Relaxed surfaces of Hg2PAs3 (Pc)

Miller indices refer to the conventional cell with roughly a = 5.4 Å, b = 5.7 Å, c = 10.2 Å, beta = 90.3°. A slab's termination, or an adsorbate's site, needn't be the most stable one. Unless it was free, the lattice is the bulk crystal's, which may come from another functional.

A (011) slab (18 As, 12 Hg and 6 P atoms), relaxed in r2SCAN with the first 14 atoms held:
36
Lattice="5.4226 0 0 0.0285 11.67 0 0 0 28.8153" pbc="T T F"
Hg 4.014 0.901 11.761
Hg 1.478 8.884 12.062
As 4.953 5.736 13.243
As 2.293 11.368 13.33
As 0.556 1.459 13.487
Hg 1.464 3.899 13.57
As 0.57 7.692 14.193
P 3.312 5.11 14.793
P 3.326 11.279 15.385
Hg 4.028 8.88 15.564
As 4.938 1.259 15.652
As 2.278 6.914 15.78
Hg 4.014 3.715 16.753
Hg 1.449 0.028 17.054
As 4.786 2.89 8.126
Hg 1.459 6.697 8.243
As 2.599 8.956 8.19
As 0.497 10.276 8.338
Hg 1.274 1.021 8.796
As 0.348 4.71 9.326
P 3.247 2.274 9.796
P 3.35 8.544 10.367
As 5.048 10.142 10.605
Hg 3.876 6.099 10.657
As 2.204 4.056 10.817
As 4.912 8.605 18.2
As 2.33 2.479 18.352
As 0.561 4.163 18.523
Hg 1.318 6.671 18.459
As 0.557 10.511 19.212
P 3.16 8.02 19.655
Hg 3.806 0.044 20.313
P 3.157 2.433 20.513
Hg 4.055 5.978 20.64
As 5.12 3.691 20.781
As 2.195 9.677 20.892

A (010) slab (12 As, 8 Hg and 4 P atoms), relaxed in r2SCAN:
24
Lattice="5.4226 0 0 0.0285 10.166 0 0 0 27.1013" pbc="T T F"
Hg 4.129 6.321 7.577
As 2.144 4.751 7.843
As 0.793 6.49 9.033
P 3.446 3.729 9.449
Hg 1.309 8.754 10.404
As 4.975 5.161 10.648
As 4.793 0.342 10.7
Hg 1.616 3.409 11.143
P 3.368 9.044 11.836
As 0.553 1.431 12.523
Hg 4.037 6.789 12.757
As 2.254 5.017 13.539
As 2.268 10.1 13.563
Hg 4.023 1.706 14.344
As 0.568 6.514 14.578
P 3.353 3.961 15.265
Hg 1.63 8.492 15.958
As 4.807 5.425 16.401
As 4.96 0.078 16.454
Hg 1.294 3.671 16.698
P 3.46 8.812 17.652
As 0.779 1.407 18.068
As 2.158 9.834 19.259
Hg 4.114 1.238 19.524

A (011) slab (36 As, 24 Hg and 12 P atoms), relaxed in r2SCAN with the first 28 atoms held:
72
Lattice="10.8451 0 0 0.0285 11.67 0 0 0 29.1166" pbc="T T F"
Hg 4.014 0.901 11.761
Hg 9.436 0.901 11.761
Hg 1.478 8.884 12.062
Hg 6.9 8.884 12.062
As 4.953 5.736 13.243
As 10.375 5.736 13.243
As 2.293 11.368 13.33
As 7.715 11.368 13.33
As 0.556 1.459 13.487
As 5.978 1.459 13.487
Hg 1.464 3.899 13.57
Hg 6.886 3.899 13.57
As 0.57 7.692 14.193
As 5.993 7.692 14.193
P 3.312 5.11 14.793
P 8.734 5.11 14.793
P 3.326 11.279 15.385
P 8.749 11.279 15.385
Hg 4.028 8.88 15.564
Hg 9.45 8.88 15.564
As 4.938 1.259 15.652
As 10.361 1.259 15.652
As 2.278 6.914 15.78
As 7.701 6.914 15.78
Hg 4.014 3.715 16.753
Hg 9.436 3.715 16.753
Hg 1.449 0.028 17.054
Hg 6.872 0.028 17.054
As 4.706 2.915 8.15
As 10.261 2.941 8.139
As 2.634 8.987 8.213
Hg 1.476 6.731 8.261
As 0.541 10.309 8.339
As 8.067 9.325 8.36
As 5.945 10.263 8.433
Hg 6.675 1.251 8.719
Hg 1.268 1.068 8.854
As 6.041 4.814 8.861
As 0.382 4.758 9.376
P 8.726 2.299 9.797
P 3.207 2.341 9.887
Hg 4.26 6.086 10.319
P 3.385 8.528 10.378
P 8.74 8.513 10.4
Hg 9.203 6.032 10.644
As 10.462 10.116 10.592
As 7.504 4.053 10.719
As 5.031 10.158 10.685
As 2.309 4.206 10.845
As 4.916 8.586 18.19
As 10.341 8.61 18.2
As 2.332 2.473 18.348
As 7.753 2.474 18.355
As 0.564 4.158 18.522
As 5.984 4.157 18.529
Hg 1.314 6.668 18.458
Hg 6.756 6.658 18.457
As 0.567 10.511 19.22
As 5.967 10.499 19.188
P 3.16 8.023 19.65
P 8.589 8.019 19.651
Hg 9.229 0.031 20.314
Hg 3.831 0.032 20.386
P 3.145 2.426 20.509
P 8.586 2.424 20.512
Hg 4.039 5.979 20.632
Hg 9.475 5.976 20.634
As 5.103 3.694 20.783
As 10.544 3.692 20.782
As 2.202 9.671 20.904
As 7.603 9.681 20.879
Hg 6.028 0.718 22.522

A (001) slab (12 As, 8 Hg and 4 P atoms), relaxed in r2SCAN with the first 12 atoms held:
24
Lattice="5.4226 0 0 0 5.7308 0 0 0 32.7491" pbc="T T F"
Hg 3.999 3.615 12.153
As 0.541 1.838 12.515
As 4.924 0.05 13.752
As 2.25 2.839 13.972
P 3.283 1.093 15.058
Hg 1.435 5.164 15.513
Hg 3.985 2.115 17.236
As 0.527 3.893 17.598
As 4.91 5.681 18.835
As 2.236 2.892 19.055
P 3.269 4.638 20.141
Hg 1.421 0.567 20.596
As 0.765 4.066 7.2
Hg 4.415 2.224 7.667
As 5.042 5.598 8.672
As 2.195 2.951 8.884
P 3.312 4.634 9.968
Hg 1.499 0.582 10.455
Hg 3.99 3.594 22.296
As 0.547 1.847 22.689
As 4.824 0.101 23.885
As 2.327 2.759 24.169
Hg 1.645 5.194 25.098
P 3.431 1.192 25.449

A (111) slab (18 As, 12 Hg and 6 P atoms), relaxed in r2SCAN with the first 12 atoms held:
36
Lattice="7.8896 0 0 3.7465 10.9099 0 0 0 23.4319" pbc="T T F"
As 4.542 8.074 10.74
As 8.405 8.287 10.796
P 6.427 9.463 10.771
P 8.992 3.839 11.206
Hg 3.579 4.335 11.184
As 6.608 0.947 11.621
Hg 7.767 5.938 11.817
As 5.125 6.2 12.14
Hg 10.654 9.359 12.292
As 0.732 1.929 12.511
Hg 2.941 0.142 12.692
As 4.707 2.104 12.665
P 4.623 4.943 7.148
As 8.196 9.62 7.154
P 10.192 10.622 7.643
As 2.32 2.411 7.744
Hg 3.145 6.775 7.841
Hg 6.585 6.122 7.948
As 4.026 9.366 7.872
As 8.585 7.613 8.434
Hg 2.609 0.066 8.749
As 4.29 3.354 8.797
Hg 6.562 1.859 8.996
As 8.463 3.637 8.964
As 8.793 6.604 14.407
As 4.574 6.67 14.523
P 10.638 8.053 14.479
P 5.291 2.507 14.88
Hg 7.951 2.988 14.895
Hg 6.758 8.112 15.039
As 6.573 10.706 15.316
Hg 3.414 4.051 15.383
Hg 10.7 10.26 15.745
As 9.075 4.978 16.193
As 4.797 0.772 16.361
As 1.079 0.797 16.532
